Relaxed structures from a DFT study of TaF5 adsorbed on bare Si(100), with buckled dimers (p(2×2))

They can include metastable forms and reference structures, such as a clean host or a free molecule. Learned potentials proposed many of the starting structures, and made any amorphous part.

A slab (F5H16Si56Ta), relaxed in r2SCAN+rVV10 with the first 32 atoms held:
78
Lattice="10.8715 0 0 0 10.8715 0 0 0 30" pbc="T T F"
H 0.814 0.797 5.007
H 6.227 0.815 5
H 1.92 1.904 5.007
H 7.338 1.927 5
H 3.515 3.532 5.007
H 8.969 3.509 5
H 4.622 4.638 5.007
H 10.08 4.62 5
H 6.25 6.233 5.007
H 0.791 6.251 5
H 7.356 7.339 5.007
H 1.903 7.362 5
H 3.533 8.945 5
H 8.951 8.968 5.007
H 4.644 10.056 5
H 10.057 10.074 5.007
Si 0 0 5.929
Si 5.436 0 5.929
Si 2.718 2.718 5.929
Si 8.154 2.718 5.929
Si 0 5.436 5.929
Si 5.436 5.436 5.929
Si 2.718 8.154 5.929
Si 8.154 8.154 5.929
Si 4.077 1.359 7.287
Si 9.513 1.359 7.287
Si 1.359 4.077 7.287
Si 6.795 4.077 7.287
Si 4.077 6.795 7.287
Si 9.513 6.795 7.287
Si 1.359 9.513 7.287
Si 6.795 9.513 7.287
Si 8.143 0.006 8.647
Si 5.482 2.676 8.641
Si 10.826 2.764 8.642
Si 2.712 5.446 8.647
Si 8.169 5.421 8.641
Si 0.044 8.107 8.641
Si 5.388 8.202 8.64
Si 2.723 10.867 8.647
Si 1.332 1.387 9.909
Si 4.104 4.055 9.91
Si 6.776 6.814 9.886
Si 9.536 9.486 9.908
Si 6.817 1.343 10.094
Si 9.495 4.097 10.103
Si 1.377 6.774 10.095
Si 4.053 9.538 10.096
Si 2.72 2.724 11.238
Si 5.449 5.445 11.223
Si 8.146 8.141 11.222
Si 10.866 10.87 11.236
Si 5.426 0.019 11.495
Si 8.163 2.709 11.509
Si 0.011 5.428 11.51
Si 2.701 8.165 11.495
Si 4.191 6.786 12.721
Si 6.809 9.403 12.718
Si 9.671 1.362 12.779
Si 4.071 1.512 12.762
Si 1.36 3.922 12.781
Si 6.649 4.061 12.762
Si 9.532 6.944 12.761
Si 1.207 9.521 12.76
Si 2.035 0.685 13.529
Si 3.416 4.736 13.514
Si 7.521 6.072 13.525
Si 8.859 10.177 13.511
Si 5.895 7.702 14.079
Si 0.451 2.27 14.244
Si 4.993 3.159 14.225
Si 10.434 8.599 14.224
F 3.79 9.753 15.047
F 6.166 10.081 16.137
F 3.582 7.383 16.192
Ta 4.783 8.823 16.413
F 5.929 7.753 17.426
F 3.906 9.689 17.807

A slab (F5H16Si56Ta), relaxed in r2SCAN+rVV10 with the first 32 atoms held:
78
Lattice="10.8715 0 0 0 10.8715 0 0 0 30" pbc="T T F"
H 0.814 0.797 5.007
H 6.227 0.815 5
H 1.92 1.904 5.007
H 7.338 1.927 5
H 3.515 3.532 5.007
H 8.969 3.509 5
H 4.622 4.638 5.007
H 10.08 4.62 5
H 6.25 6.233 5.007
H 0.791 6.251 5
H 7.356 7.339 5.007
H 1.903 7.362 5
H 3.533 8.945 5
H 8.951 8.968 5.007
H 4.644 10.056 5
H 10.057 10.074 5.007
Si 0 0 5.929
Si 5.436 0 5.929
Si 2.718 2.718 5.929
Si 8.154 2.718 5.929
Si 0 5.436 5.929
Si 5.436 5.436 5.929
Si 2.718 8.154 5.929
Si 8.154 8.154 5.929
Si 4.077 1.359 7.287
Si 9.513 1.359 7.287
Si 1.359 4.077 7.287
Si 6.795 4.077 7.287
Si 4.077 6.795 7.287
Si 9.513 6.795 7.287
Si 1.359 9.513 7.287
Si 6.795 9.513 7.287
Si 8.134 0.016 8.647
Si 10.839 2.752 8.634
Si 8.171 5.419 8.638
Si 2.702 5.455 8.646
Si 5.416 8.174 8.64
Si 2.73 10.86 8.642
Si 5.462 2.695 8.653
Si 0.026 8.126 8.652
Si 1.339 1.373 9.909
Si 4.083 4.082 9.933
Si 6.794 6.791 9.918
Si 9.503 9.499 9.93
Si 6.802 1.351 10.092
Si 9.508 4.086 10.069
Si 1.373 6.79 10.092
Si 4.074 9.515 10.06
Si 10.852 -0.001 11.232
Si 2.707 2.737 11.24
Si 5.439 5.437 11.27
Si 8.149 8.14 11.264
Si 8.18 2.71 11.476
Si 0.007 5.422 11.478
Si 2.735 8.17 11.477
Si 5.424 10.855 11.472
Si 3.96 1.38 12.703
Si 6.814 4.175 12.729
Si 9.428 6.801 12.736
Si 1.319 9.619 12.697
Si 9.691 1.41 12.76
Si 1.31 3.912 12.759
Si 4.194 6.807 12.761
Si 6.799 9.406 12.754
Si 3.296 4.818 13.502
Si 8.814 10.271 13.467
Si 4.922 3.241 13.697
Si 10.384 8.646 13.792
Si 2.094 0.585 13.93
Si 7.754 5.848 14.047
Si 6.073 7.534 13.998
Si 0.421 2.31 14.255
F 3.29 8.947 15.116
F 5.729 7.911 15.524
F 5.331 10.704 15.511
Ta 3.519 10.635 15.933
F 3.503 1.556 16.483
F 2.633 10.079 17.456

A slab (F5H16Si56Ta, net moment 1 μB), relaxed in r2SCAN+rVV10 with the first 32 atoms held:
78
Lattice="10.8715 0 0 0 10.8715 0 0 0 30" pbc="T T F"
H 0.814 0.797 5.007
H 6.227 0.815 5
H 1.92 1.904 5.007
H 7.338 1.927 5
H 3.515 3.532 5.007
H 8.969 3.509 5
H 4.622 4.638 5.007
H 10.08 4.62 5
H 6.25 6.233 5.007
H 0.791 6.251 5
H 7.356 7.339 5.007
H 1.903 7.362 5
H 3.533 8.945 5
H 8.951 8.968 5.007
H 4.644 10.056 5
H 10.057 10.074 5.007
Si 0 0 5.929
Si 5.436 0 5.929
Si 2.718 2.718 5.929
Si 8.154 2.718 5.929
Si 0 5.436 5.929
Si 5.436 5.436 5.929
Si 2.718 8.154 5.929
Si 8.154 8.154 5.929
Si 4.077 1.359 7.287
Si 9.513 1.359 7.287
Si 1.359 4.077 7.287
Si 6.795 4.077 7.287
Si 4.077 6.795 7.287
Si 9.513 6.795 7.287
Si 1.359 9.513 7.287
Si 6.795 9.513 7.287
Si 8.134 0.014 8.646
Si 10.839 2.752 8.63
Si 8.168 5.422 8.639
Si 2.704 5.453 8.647
Si 5.415 8.175 8.639
Si 2.727 10.863 8.64
Si 5.464 2.693 8.653
Si 0.026 8.126 8.652
Si 1.338 1.377 9.913
Si 4.082 4.076 9.936
Si 6.789 6.795 9.929
Si 9.509 9.505 9.932
Si 6.804 1.349 10.093
Si 9.508 4.085 10.063
Si 1.374 6.788 10.091
Si 4.073 9.518 10.055
Si 10.855 0.002 11.241
Si 2.708 2.732 11.247
Si 5.444 5.427 11.272
Si 8.16 8.14 11.266
Si 8.186 2.708 11.472
Si 0.011 5.412 11.47
Si 2.736 8.172 11.47
Si 5.419 10.857 11.47
Si 3.961 1.386 12.705
Si 6.81 4.16 12.727
Si 9.434 6.79 12.728
Si 6.797 9.406 12.747
Si 1.329 9.625 12.694
Si 9.709 1.424 12.762
Si 1.297 3.894 12.763
Si 4.189 6.805 12.755
Si 3.302 4.795 13.445
Si 8.809 10.288 13.44
Si 4.944 3.212 13.758
Si 10.389 8.646 13.774
Si 2.091 0.595 13.94
Si 7.757 5.838 14.035
Si 6.078 7.524 13.993
Si 0.417 2.315 14.305
F 3.288 8.939 15.116
F 5.732 7.9 15.519
F 5.32 10.694 15.516
Ta 3.508 10.625 15.942
F 3.505 1.54 16.512
F 2.605 10.059 17.452
